Relaxed point defects in MgGa2SiN4 (I-42m)

Each is one defect in a periodic cell, named by the atoms that it adds and removes. Nearby atoms may have rearranged, and its site needn't be the most stable one. Unless it was free, the lattice is the bulk crystal's, which may come from another functional.

One N vacancy (Ga20Mg10N39Si10, atomic moments summing to 0.6 μB), loosely relaxed in HSE06:
79
Lattice="-4.538 0 8.5054 -9.076 4.538 0 -6.807 -6.807 -4.2527" pbc="T T T"
N -8.052 -5.526 -3.217
N -10.082 -3.533 -3.226
Ga -11.337 -4.541 -2.122
Ga -6.769 -4.487 -2.114
Ga -9.093 -2.252 -2.133
Ga -11.365 0.006 -2.119
Ga -13.72 -2.288 -1.999
N -10.328 -5.813 -1.026
N -12.333 -3.292 -1.015
N -7.836 -3.224 -1.035
N -10.362 -1.26 -1.026
N -5.801 -1.264 -1.026
N -12.355 1.285 -1.03
N -7.805 1.272 -1.016
Mg -13.657 -0.005 -0.08
Mg -9.047 -4.54 -0.016
Si -15.788 -2.363 -0.012
Si -11.351 -2.274 -0.001
Si -6.811 -2.263 -0.006
Mg -9.075 -0.011 -0.003
Mg -4.537 -0.01 0.018
Si -11.345 2.274 0
Si -6.808 2.28 0.014
N -10.335 -3.267 1.024
N -5.801 -3.284 1.006
N -16.8 -1.288 0.959
N -12.393 -1.269 0.999
N -7.801 -1.267 1.037
N -3.261 -1.266 1.038
N -10.348 1.256 1.015
N -5.805 1.27 1.033
N -7.824 3.278 1.035
N -14.869 -3.341 1.089
Ga -11.336 -4.538 2.117
Ga -18.119 -2.274 2.1
Ga -13.624 -2.281 2.145
Ga -9.071 -2.273 2.131
Ga -4.534 -2.279 2.117
Ga -15.863 -0.013 2.116
Ga -11.365 -0.005 2.101
Ga -6.801 -0.003 2.13
Ga -2.248 0.011 2.122
Ga -9.074 2.249 2.107
N -10.052 -5.542 3.197
N -8.056 -3.56 3.218
N -17.152 -3.536 3.233
N -12.608 -3.545 3.226
N -14.627 -1.012 3.247
N -10.081 -0.986 3.207
N -5.526 -1.005 3.223
N -12.619 0.99 3.22
N -8.073 0.999 3.221
N -10.046 3.537 3.207
Mg -11.332 -6.791 4.247
Mg -6.806 -2.27 4.246
Mg -11.359 -2.246 4.228
Si -9.078 0.005 4.248
Mg -11.338 2.261 4.235
Si -13.607 -4.537 4.264
Si -9.081 -4.536 4.254
Mg -15.92 -2.265 4.297
Si -13.623 0.003 4.259
Si -4.523 -0.005 4.253
Mg -6.798 2.251 4.259
N -10.079 -3.479 5.215
N -17.216 -1.011 5.346
N -12.616 -0.994 5.279
N -8.068 -0.995 5.269
N -14.626 1.004 5.286
N -10.083 1.001 5.282
N -5.529 0.989 5.283
N -12.591 3.526 5.272
Ga -9.079 -2.257 6.361
Ga -11.348 0 6.383
Ga -6.804 -0.002 6.382
Ga -9.08 2.23 6.425
Ga -13.608 2.267 6.381
N -5.798 -1.269 7.48
N -7.799 1.245 7.508

One N vacancy (Ga20Mg10N39Si10, charge -1), relaxed in HSE06:
79
Lattice="-4.538 0 8.5054 -9.076 4.538 0 -6.807 -6.807 -4.2527" pbc="T T T"
N -8.041 -5.516 -3.206
N -10.082 -3.529 -3.232
Ga -11.33 -4.536 -2.119
Ga -9.097 -2.248 -2.132
Ga -11.388 0.003 -2.12
Ga -6.664 -4.498 -2.049
Ga -13.826 -2.309 -1.897
N -10.319 -5.814 -1.024
N -12.312 -3.306 -1.013
N -7.851 -3.188 -1.038
N -5.798 -1.258 -1.024
N -10.371 -1.25 -1.027
N -12.354 1.304 -1.039
N -7.808 1.268 -1.015
Si -15.71 -2.439 -0.05
Mg -13.708 0.01 -0.138
Mg -9.013 -4.544 -0.033
Si -11.354 -2.277 -0.008
Si -6.818 -2.258 -0.008
Mg -9.08 -0.015 -0.004
Mg -4.536 -0.014 0.03
Si -11.347 2.281 -0.005
Si -6.819 2.284 0.022
N -16.748 -1.315 0.921
N -10.328 -3.262 1.022
N -5.802 -3.265 1.017
N -12.419 -1.271 0.982
N -7.8 -1.255 1.044
N -3.258 -1.265 1.043
N -10.357 1.251 1.002
N -5.806 1.273 1.036
N -7.842 3.272 1.025
N -14.872 -3.393 1.148
Ga -11.327 -4.534 2.116
Ga -18.088 -2.271 2.078
Ga -9.069 -2.273 2.135
Ga -4.534 -2.274 2.117
Ga -15.853 -0.027 2.096
Ga -11.385 -0.005 2.081
Ga -6.801 0.003 2.136
Ga -2.228 0.016 2.123
Ga -9.086 2.245 2.1
Ga -13.636 -2.296 2.15
N -10.032 -5.542 3.177
N -8.04 -3.57 3.2
N -17.162 -3.538 3.241
N -12.605 -3.55 3.225
N -10.088 -0.968 3.192
N -5.523 -0.999 3.229
N -12.625 0.99 3.22
N -8.074 1.003 3.221
N -10.066 3.506 3.207
N -14.632 -1.017 3.254
Mg -6.808 -2.272 4.239
Mg -11.37 -2.234 4.213
Si -9.082 0.01 4.245
Mg -11.34 2.255 4.24
Mg -11.321 -6.769 4.253
Si -13.595 -4.542 4.277
Si -9.08 -4.527 4.252
Mg -15.944 -2.262 4.319
Si -13.632 0.005 4.26
Si -4.516 -0.001 4.255
Mg -6.8 2.263 4.259
N -10.069 -3.426 5.145
N -12.621 -0.986 5.276
N -8.064 -0.985 5.261
N -14.631 1.008 5.288
N -10.088 0.995 5.29
N -5.526 0.991 5.283
N -12.589 3.525 5.275
N -17.245 -1.014 5.365
Ga -9.089 -2.261 6.342
Ga -11.352 -0.005 6.386
Ga -6.804 0.005 6.384
Ga -13.61 2.27 6.386
Ga -9.087 2.214 6.458
N -5.793 -1.259 7.481
N -7.796 1.231 7.53

One N vacancy (Ga20Mg10N39Si10, charge -2, atomic moments summing to 0.5 μB), relaxed in HSE06:
79
Lattice="-4.538 0 8.5054 -9.076 4.538 0 -6.807 -6.807 -4.2527" pbc="T T T"
Mg -15.861 -2.251 -4.218
N -10.081 -3.53 -3.254
N -8.072 -5.53 -3.234
Ga -11.305 -4.556 -2.134
Ga -9.098 -2.25 -2.145
Ga -11.385 -0.01 -2.129
Ga -6.703 -4.563 -2.031
Ga -13.758 -2.303 -1.961
N -10.312 -5.836 -1.03
N -12.253 -3.339 -1.026
N -7.872 -3.179 -1.034
N -5.798 -1.264 -1.031
N -10.357 -1.248 -1.032
N -7.8 1.239 -1.034
N -12.371 1.26 -1.018
Mg -13.785 -0.123 -0.136
Mg -9.02 -4.554 -0.021
Mg -13.607 -4.511 -0.005
Si -11.329 -2.291 -0.015
Si -6.825 -2.26 -0.013
Si -15.672 -2.242 -0.002
Mg -9.078 -0.012 0.001
Mg -4.523 -0.026 0.015
Si -6.805 2.247 0.005
Si -11.352 2.256 0
N -10.316 -3.272 1.033
N -5.809 -3.263 1.009
N -16.868 -1.309 1.033
N -12.369 -1.282 0.988
N -7.8 -1.25 1.045
N -3.254 -1.276 1.043
N -5.789 1.245 1.027
N -10.342 1.26 1.023
N -7.821 3.225 0.993
N -14.878 -3.368 1.13
Ga -11.327 -4.54 2.121
Ga -18.135 -2.277 2.123
Ga -13.631 -2.279 2.115
Ga -9.063 -2.277 2.136
Ga -4.538 -2.288 2.107
Ga -15.869 -0.03 2.091
Ga -11.371 -0.009 2.086
Ga -6.794 -0.002 2.137
Ga -2.211 0.008 2.128
Ga -9.06 2.277 2.125
N -10.069 -5.546 3.219
N -17.162 -3.566 3.232
N -8.047 -3.553 3.206
N -12.608 -3.549 3.211
N -14.611 -1.004 3.237
N -10.079 -0.979 3.201
N -5.524 -1.01 3.23
N -12.605 1.004 3.224
N -8.063 0.999 3.229
N -9.991 3.586 3.218
Mg -11.362 -2.26 4.216
Mg -6.806 -2.282 4.243
Si -13.619 0.007 4.25
Si -9.073 0.002 4.246
Mg -11.3 2.301 4.225
Si -13.6 -4.544 4.253
Si -9.076 -4.529 4.252
Mg -15.921 -2.272 4.264
Si -4.516 -0.01 4.254
N -10.069 -3.451 5.173
N -17.174 -1.009 5.288
N -12.613 -0.995 5.258
N -8.064 -0.998 5.271
N -14.622 1.002 5.285
N -10.087 0.992 5.271
N -5.527 0.99 5.276
N -12.602 3.513 5.28
Ga -9.089 -2.287 6.357
Ga -11.345 -0.017 6.365
Ga -6.798 -0.002 6.38
Ga -9.081 2.224 6.42
Ga -13.607 2.256 6.385
N -5.8 -1.28 7.481
N -7.8 1.23 7.506

One N vacancy (Ga20Mg10N39Si10, charge -3), loosely relaxed in HSE06:
79
Lattice="-4.538 0 8.5054 -9.076 4.538 0 -6.807 -6.807 -4.2527" pbc="T T T"
Mg -15.862 -2.248 -4.175
N -10.085 -3.528 -3.263
N -8.107 -5.536 -3.25
Ga -11.305 -4.552 -2.132
Ga -9.101 -2.249 -2.148
Ga -11.391 -0.014 -2.142
Ga -6.708 -4.647 -2.02
Ga -13.74 -2.192 -2.008
N -10.317 -5.843 -1.027
N -12.241 -3.342 -1.029
N -7.882 -3.168 -1.031
N -5.801 -1.258 -1.033
N -10.356 -1.241 -1.037
N -12.375 1.249 -1.011
N -7.803 1.23 -1.036
Mg -13.829 -0.209 -0.131
Mg -9.018 -4.558 -0.012
Mg -13.621 -4.475 -0.011
Si -11.328 -2.289 -0.02
Si -6.833 -2.253 -0.017
Mg -9.088 -0.003 0.005
Mg -4.523 -0.03 0.018
Si -6.81 2.233 0.015
Si -11.357 2.252 0.005
Si -15.7 -2.099 0.09
N -10.316 -3.27 1.033
N -5.812 -3.247 1.001
N -12.334 -1.278 1.004
N -3.256 -1.277 1.048
N -7.805 -1.234 1.042
N -5.786 1.234 1.031
N -10.337 1.276 1.039
N -7.815 3.211 0.995
N -14.908 -3.363 1.133
N -16.974 -1.31 1.133
Ga -11.335 -4.532 2.124
Ga -13.644 -2.258 2.077
Ga -9.067 -2.267 2.128
Ga -4.544 -2.288 2.104
Ga -15.871 -0.032 2.073
Ga -11.365 -0.002 2.095
Ga -6.799 0.003 2.145
Ga -2.207 0.009 2.14
Ga -9.054 2.31 2.149
Ga -18.193 -2.285 2.182
N -17.175 -3.586 3.239
N -12.622 -3.541 3.203
N -8.051 -3.524 3.188
N -14.595 -0.987 3.226
N -10.077 -0.977 3.21
N -5.53 -1.009 3.236
N -12.598 1.021 3.229
N -8.065 1.005 3.238
N -9.967 3.632 3.244
N -10.105 -5.53 3.254
Si -13.613 -4.542 4.239
Si -9.061 -4.512 4.24
Mg -15.897 -2.277 4.213
Mg -11.362 -2.272 4.221
Mg -6.812 -2.283 4.246
Si -13.616 0.015 4.246
Mg -11.289 2.331 4.23
Si -9.074 0.003 4.252
Si -4.525 -0.006 4.259
N -10.057 -3.452 5.184
N -17.093 -0.984 5.185
N -12.614 -0.995 5.252
N -8.064 -0.995 5.28
N -14.616 1.008 5.286
N -10.1 0.989 5.266
N -5.537 1 5.273
N -12.623 3.51 5.291
Ga -9.092 -2.295 6.366
Ga -11.351 -0.021 6.36
Ga -6.798 0.003 6.385
Ga -9.092 2.221 6.409
Ga -13.615 2.253 6.393
N -5.804 -1.278 7.489
N -7.815 1.228 7.502

One Si vacancy (Ga20Mg10N40Si9, charge -2, atomic moments summing to 1.4 μB), loosely relaxed in r2SCAN:
79
Lattice="-4.538 0 8.5054 -9.076 4.538 0 -6.807 -6.807 -4.2527" pbc="T T T"
N -8.102 -5.53 -3.238
N -10.094 -3.527 -3.246
Ga -6.813 -4.553 -2.152
Ga -13.617 -2.284 -2.165
Ga -11.346 -4.542 -2.131
Ga -9.082 -2.281 -2.135
Ga -11.349 -0.02 -2.142
N -14.772 -1.173 -1.215
N -10.348 -5.811 -1.037
N -12.344 -3.277 -1.038
N -7.815 -3.275 -1.033
N -10.343 -1.28 -1.031
N -5.807 -1.277 -1.025
N -12.359 1.239 -1.039
N -7.81 1.238 -1.026
Mg -9.031 -4.598 -0.006
Mg -13.664 -4.487 -0.01
Si -11.349 -2.28 -0.002
Si -6.806 -2.287 -0.002
Mg -13.655 -0.053 0.009
Mg -9.075 -0.024 -0.013
Mg -4.544 -0.012 -0.007
Si -11.358 2.248 -0.014
Si -6.805 2.24 -0.001
Mg -9.09 4.527 0.061
N -10.336 -3.289 1.015
N -5.802 -3.275 1.034
N -12.336 -1.269 1.033
N -7.81 -1.276 1.02
N -3.308 -1.288 0.978
N -10.345 1.224 0.972
N -5.802 1.238 1.026
N -7.799 3.233 1.002
N -14.79 -3.348 1.186
N -16.981 -1.17 1.221
Ga -11.351 -4.542 2.137
Ga -13.623 -2.267 2.14
Ga -9.079 -2.279 2.125
Ga -4.525 -2.273 2.125
Ga -11.343 0.014 2.121
Ga -6.808 -0.012 2.135
Ga -2.261 -0.021 2.108
Ga -9.091 2.277 2.11
Ga -18.148 -2.27 2.164
Ga -15.877 -0.008 2.156
N -10.161 3.451 3.063
N -17.162 -3.573 3.244
N -10.078 -0.996 3.224
N -5.537 -1.012 3.236
N -8.071 0.994 3.217
N -10.118 -5.54 3.278
N -12.586 -3.532 3.261
N -8.072 -3.493 3.26
N -14.581 -0.973 3.255
N -12.585 1.026 3.251
Si -13.619 -4.538 4.246
Mg -15.876 -2.273 4.182
Mg -11.342 -2.256 4.249
Si -9.079 -4.524 4.251
Mg -6.797 -2.263 4.274
Si -13.591 0.018 4.265
Si -9.073 0.008 4.251
Si -4.535 0.004 4.256
Mg -11.286 2.334 4.267
N -17.116 -1.007 5.222
N -10.077 -3.499 5.255
N -12.603 -1.003 5.286
N -8.068 -0.995 5.283
N -14.605 1.01 5.292
N -10.077 0.996 5.283
N -5.55 1.015 5.264
N -12.618 3.541 5.295
Ga -9.074 -2.278 6.376
Ga -11.334 -0.004 6.373
Ga -6.802 0.015 6.385
Ga -13.605 2.275 6.393
Ga -9.067 2.284 6.381
N -5.806 -1.27 7.487
N -7.813 1.239 7.508

One Si vacancy (Ga20Mg10N40Si9), loosely relaxed in r2SCAN:
79
Lattice="-4.538 0 8.5054 -9.076 4.538 0 -6.807 -6.807 -4.2527" pbc="T T T"
N -8.038 -5.534 -3.225
N -10.076 -3.547 -3.218
Ga -6.638 -4.619 -2.148
Ga -11.373 -4.514 -2.111
Ga -9.049 -2.303 -2.113
Ga -13.707 -2.102 -2.141
Ga -11.327 0.007 -2.139
N -10.351 -5.785 -1.007
N -7.741 -3.332 -1.039
N -12.412 -3.21 -1.048
N -10.326 -1.262 -1.024
N -5.771 -1.27 -1.012
N -12.324 1.281 -1.015
N -7.826 1.267 -1.002
Mg -13.619 -0.022 -0.088
Mg -9.015 -4.586 -0.004
Mg -13.673 -4.483 -0.019
Si -11.359 -2.259 -0.026
Si -6.774 -2.295 -0.012
Mg -9.08 0.012 0.033
Mg -4.522 0.004 0.047
Si -11.326 2.295 0.024
Si -6.833 2.274 0.039
N -15.934 -2.34 0.157
N -10.343 -3.282 0.975
N -5.763 -3.315 0.994
N -15.06 -3.233 0.993
N -16.815 -1.448 0.98
N -12.378 -1.257 0.994
N -7.792 -1.284 0.999
N -5.82 1.268 1.046
N -3.218 -1.239 1.092
N -10.324 1.314 1.08
N -7.831 3.31 1.055
Ga -11.351 -4.54 2.084
Ga -18.154 -2.325 2.119
Ga -13.668 -2.266 2.079
Ga -9.076 -2.278 2.081
Ga -4.519 -2.282 2.128
Ga -15.838 -0.073 2.068
Ga -11.356 0.006 2.118
Ga -6.817 -0.008 2.129
Ga -2.199 0.05 2.209
Ga -9.056 2.339 2.212
N -8.038 -3.566 3.12
N -10.063 -5.537 3.177
N -12.644 -3.54 3.176
N -14.605 -1.021 3.231
N -10.079 -1.014 3.192
N -5.541 -1.014 3.211
N -12.601 0.997 3.241
N -8.08 0.999 3.237
N -17.172 -3.551 3.267
N -9.989 3.63 3.459
Mg -11.337 -6.793 4.227
Si -9.041 -4.522 4.182
Mg -11.361 -2.274 4.22
Mg -6.805 -2.294 4.21
Si -9.087 -0.016 4.241
Si -4.557 0.002 4.244
Si -13.611 -4.543 4.252
Mg -15.879 -2.286 4.258
Si -13.606 -0.013 4.258
Mg -11.35 2.266 4.294
N -10.036 -3.492 5.187
N -17.106 -0.966 5.214
N -8.061 -1.018 5.245
N -5.576 1.022 5.243
N -12.607 -1.02 5.287
N -14.612 1.003 5.263
N -10.1 0.965 5.281
N -12.645 3.525 5.276
Ga -9.058 -2.266 6.358
Ga -11.353 -0.017 6.406
Ga -6.818 0.001 6.357
Ga -9.136 2.246 6.396
Ga -13.631 2.261 6.383
N -5.806 -1.251 7.477
N -7.82 1.261 7.478

One Si vacancy (Ga20Mg10N40Si9, charge +2), loosely relaxed in r2SCAN:
79
Lattice="-4.538 0 8.5054 -9.076 4.538 0 -6.807 -6.807 -4.2527" pbc="T T T"
N -8.066 -5.537 -3.248
N -10.085 -3.546 -3.224
Ga -6.966 -4.321 -2.315
Ga -13.417 -2.423 -2.28
Ga -11.326 -4.583 -2.123
Ga -9.109 -2.25 -2.128
Ga -11.316 0.03 -2.105
N -10.332 -5.803 -0.995
N -12.344 -3.291 -1.002
N -7.818 -3.276 -1.005
N -10.341 -1.254 -1.006
N -5.791 -1.273 -1.02
N -12.322 1.294 -1.006
N -7.827 1.257 -1.013
Mg -9.045 -4.582 0.023
Si -11.331 -2.268 0.008
Si -6.787 -2.263 0.008
Mg -9.075 0.016 0.05
Mg -4.527 0 0.022
Mg -13.535 0.067 0.036
Si -6.815 2.239 0.003
Si -11.315 2.307 0.035
N -15.924 -2.316 0.101
N -15.046 -3.194 0.936
N -16.789 -1.428 0.932
N -10.332 -3.286 1.011
N -5.786 -3.301 1
N -12.365 -1.266 1.002
N -7.799 -1.278 1.026
N -5.813 1.26 1.04
N -7.826 3.285 1.044
N -3.22 -1.229 1.09
N -10.319 1.322 1.092
Ga -11.353 -4.551 2.091
Ga -18.144 -2.332 2.094
Ga -9.064 -2.284 2.107
Ga -4.521 -2.263 2.141
Ga -13.67 -2.25 2.073
Ga -15.846 -0.06 2.077
Ga -11.338 0.014 2.135
Ga -6.811 -0.008 2.142
Ga -2.212 0.035 2.213
Ga -9.05 2.318 2.226
N -10.061 -5.559 3.185
N -8.056 -3.592 3.174
N -12.649 -3.534 3.171
N -14.613 -1.011 3.225
N -10.068 -1.018 3.202
N -5.543 -1.014 3.221
N -12.605 0.999 3.233
N -8.069 0.999 3.247
N -17.165 -3.543 3.256
N -9.959 3.658 3.441
Si -9.071 -4.56 4.207
Si -13.65 -4.532 4.207
Mg -15.855 -2.282 4.22
Mg -6.805 -2.293 4.221
Mg -11.37 -2.236 4.177
Si -9.08 -0.015 4.248
Si -13.611 -0.004 4.253
Si -4.551 -0.011 4.253
Mg -11.347 2.266 4.278
Mg -6.851 2.284 4.27
N -10.064 -3.536 5.26
N -17.149 -0.988 5.301
N -12.615 -1.021 5.279
N -8.07 -1.029 5.253
N -14.622 0.996 5.271
N -10.102 0.974 5.269
N -5.561 1.005 5.26
N -12.63 3.515 5.273
Ga -9.052 -2.246 6.387
Ga -11.356 -0.014 6.388
Ga -6.815 -0.011 6.355
Ga -13.628 2.26 6.38
Ga -9.142 2.263 6.357
N -7.838 1.27 7.442
N -5.801 -1.253 7.48
Mg -4.531 0 8.471

One Si vacancy (Ga20Mg10N40Si9, charge +4), loosely relaxed in r2SCAN:
79
Lattice="-4.538 0 8.5054 -9.076 4.538 0 -6.807 -6.807 -4.2527" pbc="T T T"
N -8.066 -5.529 -3.244
N -10.088 -3.543 -3.226
Ga -7 -4.247 -2.365
Ga -13.351 -2.458 -2.334
Ga -11.327 -4.58 -2.129
Ga -9.121 -2.238 -2.128
Ga -11.312 0.041 -2.11
N -10.337 -5.789 -0.99
N -12.354 -3.296 -0.996
N -7.828 -3.278 -1.004
N -5.789 -1.274 -1.028
N -10.353 -1.249 -1.011
N -12.297 1.323 -1.021
N -7.819 1.258 -1.032
Mg -9.069 -4.561 0.017
Si -11.332 -2.269 0.004
Si -6.794 -2.257 -0.003
Mg -9.07 0.007 0.03
Mg -4.531 -0.023 0.029
Si -6.818 2.227 -0.007
Si -11.293 2.321 0.026
Mg -13.447 0.158 0.094
N -16.147 -2.537 0.314
N -15.089 -3.173 0.92
N -16.767 -1.468 0.911
N -10.338 -3.279 1.016
N -5.794 -3.303 0.992
N -12.373 -1.271 0.999
N -7.796 -1.276 1.02
N -5.807 1.264 1.029
N -7.824 3.29 1.034
N -3.205 -1.23 1.097
N -10.309 1.323 1.089
Ga -11.357 -4.543 2.084
Ga -9.06 -2.278 2.099
Ga -4.523 -2.255 2.148
Ga -13.636 -2.21 2.121
Ga -15.813 -0.018 2.124
Ga -11.32 0.007 2.135
Ga -6.803 -0.016 2.128
Ga -18.234 -2.353 2.165
Ga -2.269 0.082 2.181
Ga -9.001 2.251 2.183
N -10.07 -5.549 3.191
N -8.057 -3.596 3.165
N -17.156 -3.531 3.243
N -12.658 -3.536 3.165
N -14.618 -1.01 3.233
N -10.056 -1.012 3.196
N -5.537 -1.009 3.218
N -12.615 0.981 3.207
N -8.05 0.995 3.249
N -9.892 3.719 3.444
Mg -11.347 -6.793 4.233
Si -9.07 -4.554 4.212
Si -13.657 -4.528 4.208
Mg -15.843 -2.273 4.224
Mg -6.807 -2.284 4.223
Mg -11.357 -2.222 4.161
Si -9.066 -0.02 4.241
Si -4.555 -0.003 4.248
Si -13.609 0 4.258
Mg -11.391 2.214 4.257
Mg -6.837 2.26 4.266
N -10.096 0.993 5.247
N -12.604 3.518 5.246
N -10.06 -3.528 5.255
N -17.148 -0.983 5.3
N -12.613 -1.025 5.271
N -8.067 -1.021 5.255
N -14.617 1.004 5.262
N -5.554 1.002 5.266
Ga -9.048 -2.239 6.381
Ga -11.36 -0.025 6.381
Ga -6.801 -0.025 6.35
Ga -9.17 2.168 6.433
Ga -13.628 2.256 6.374
N -7.829 1.254 7.447
N -5.776 -1.241 7.478

One Si vacancy (Ga20Mg10N40Si9, charge -1, atomic moments summing to 2.1 μB), relaxed in r2SCAN:
79
Lattice="-4.538 0 8.5054 -9.076 4.538 0 -6.807 -6.807 -4.2527" pbc="T T T"
Mg -15.89 -2.275 -4.212
N -8.092 -5.529 -3.237
N -10.09 -3.528 -3.243
Ga -13.608 -2.289 -2.151
Ga -11.345 -4.541 -2.136
Ga -6.823 -4.537 -2.143
Ga -9.083 -2.272 -2.135
Ga -11.349 -0.012 -2.135
N -14.754 -1.148 -1.185
N -10.352 -5.807 -1.034
N -12.338 -3.277 -1.037
N -7.816 -3.267 -1.033
N -10.342 -1.272 -1.029
N -5.802 -1.275 -1.023
N -7.811 1.244 -1.026
N -12.349 1.253 -1.03
Mg -9.065 -4.557 -0.026
Si -11.347 -2.273 -0.003
Si -6.806 -2.28 -0.001
Mg -13.623 -0.015 0.025
Mg -9.076 -0.017 -0.006
Mg -4.54 -0.01 -0.005
Si -6.806 2.243 -0.001
Si -11.348 2.26 -0.006
N -10.342 -3.281 1.017
N -5.799 -3.267 1.033
N -12.332 -1.261 1.03
N -7.812 -1.275 1.02
N -3.289 -1.276 1.001
N -10.339 1.244 0.998
N -5.802 1.243 1.025
N -7.799 3.246 1.009
N -14.762 -3.386 1.165
N -17.012 -1.147 1.192
Ga -11.349 -4.541 2.129
Ga -9.078 -2.279 2.123
Ga -4.527 -2.268 2.13
Ga -13.611 -2.247 2.13
Ga -15.864 0.003 2.144
Ga -11.337 0.009 2.128
Ga -6.805 -0.018 2.129
Ga -2.272 0.009 2.112
Ga -9.061 2.262 2.114
Ga -18.161 -2.289 2.154
N -10.198 3.41 3.079
N -17.159 -3.565 3.239
N -12.599 -3.53 3.24
N -8.071 -3.513 3.245
N -14.594 -0.985 3.244
N -10.075 -1.003 3.226
N -5.538 -1.012 3.235
N -12.596 1.013 3.242
N -8.067 0.986 3.221
N -10.105 -5.544 3.257
Si -13.619 -4.533 4.243
Si -9.078 -4.533 4.249
Mg -15.88 -2.272 4.206
Mg -11.343 -2.262 4.247
Mg -6.817 2.281 4.222
Mg -6.801 -2.268 4.265
Si -13.601 0.01 4.262
Si -9.071 -0.003 4.253
Si -4.536 -0.001 4.255
Mg -11.328 2.286 4.292
N -17.128 -1.007 5.242
N -10.077 -3.513 5.26
N -12.606 -1.006 5.28
N -8.066 -1.003 5.283
N -14.612 1.006 5.286
N -10.08 0.986 5.282
N -5.544 1.007 5.269
N -12.624 3.531 5.292
Ga -9.073 -2.278 6.378
Ga -11.34 -0.012 6.378
Ga -6.802 0.009 6.382
Ga -13.616 2.267 6.392
Ga -9.087 2.265 6.38
N -5.802 -1.265 7.489
N -7.812 1.25 7.495

One Si vacancy (Ga20Mg10N40Si9, charge +1, atomic moments summing to 0.8 μB), loosely relaxed in r2SCAN:
79
Lattice="-4.538 0 8.5054 -9.076 4.538 0 -6.807 -6.807 -4.2527" pbc="T T T"
N -8.036 -5.529 -3.221
N -10.075 -3.545 -3.218
Ga -6.655 -4.599 -2.137
Ga -11.373 -4.51 -2.115
Ga -9.049 -2.298 -2.112
Ga -13.692 -2.115 -2.124
Ga -11.323 0.013 -2.136
N -10.353 -5.779 -1.007
N -7.746 -3.327 -1.032
N -12.407 -3.216 -1.041
N -10.327 -1.261 -1.024
N -5.77 -1.268 -1.016
N -12.314 1.293 -1.017
N -7.819 1.276 -1.008
Mg -13.591 0.007 -0.081
Mg -9.033 -4.568 -0.014
Mg -13.656 -4.5 -0.027
Si -11.355 -2.259 -0.025
Si -6.776 -2.288 -0.013
Mg -9.074 0.011 0.025
Mg -4.523 -0.001 0.045
Si -11.317 2.301 0.021
Si -6.828 2.279 0.034
N -16.089 -2.485 0.252
N -16.807 -1.462 0.947
N -10.342 -3.28 0.979
N -5.762 -3.311 0.992
N -15.08 -3.218 0.958
N -12.376 -1.254 0.993
N -7.79 -1.281 1.001
N -5.815 1.274 1.039
N -3.21 -1.236 1.094
N -10.318 1.317 1.081
N -7.827 3.319 1.055
Ga -11.353 -4.536 2.079
Ga -18.187 -2.327 2.142
Ga -9.073 -2.276 2.08
Ga -4.517 -2.279 2.128
Ga -13.654 -2.237 2.091
Ga -15.816 -0.056 2.081
Ga -11.347 0.003 2.119
Ga -6.809 -0.01 2.122
Ga -2.232 0.075 2.189
Ga -9.03 2.307 2.187
N -8.039 -3.577 3.116
N -10.065 -5.535 3.176
N -12.652 -3.536 3.164
N -14.612 -1.024 3.237
N -10.076 -1.016 3.196
N -5.537 -1.013 3.208
N -12.606 0.988 3.23
N -8.071 0.998 3.236
N -17.162 -3.537 3.253
N -9.973 3.646 3.454
Mg -11.34 -6.788 4.23
Si -9.042 -4.526 4.189
Mg -11.357 -2.277 4.222
Mg -6.805 -2.292 4.208
Si -9.081 -0.018 4.238
Si -4.556 0.003 4.239
Si -13.612 -4.535 4.251
Mg -15.881 -2.28 4.277
Si -13.604 -0.013 4.261
Mg -11.371 2.239 4.28
N -10.038 -3.503 5.2
N -17.117 -0.967 5.232
N -8.061 -1.018 5.244
N -5.57 1.018 5.245
N -12.603 -1.02 5.285
N -14.611 1.006 5.26
N -10.093 0.98 5.271
N -12.628 3.527 5.262
Ga -9.056 -2.263 6.359
Ga -11.351 -0.015 6.403
Ga -6.812 -0.005 6.353
Ga -9.14 2.217 6.419
Ga -13.628 2.261 6.38
N -5.796 -1.246 7.475
N -7.816 1.262 7.474
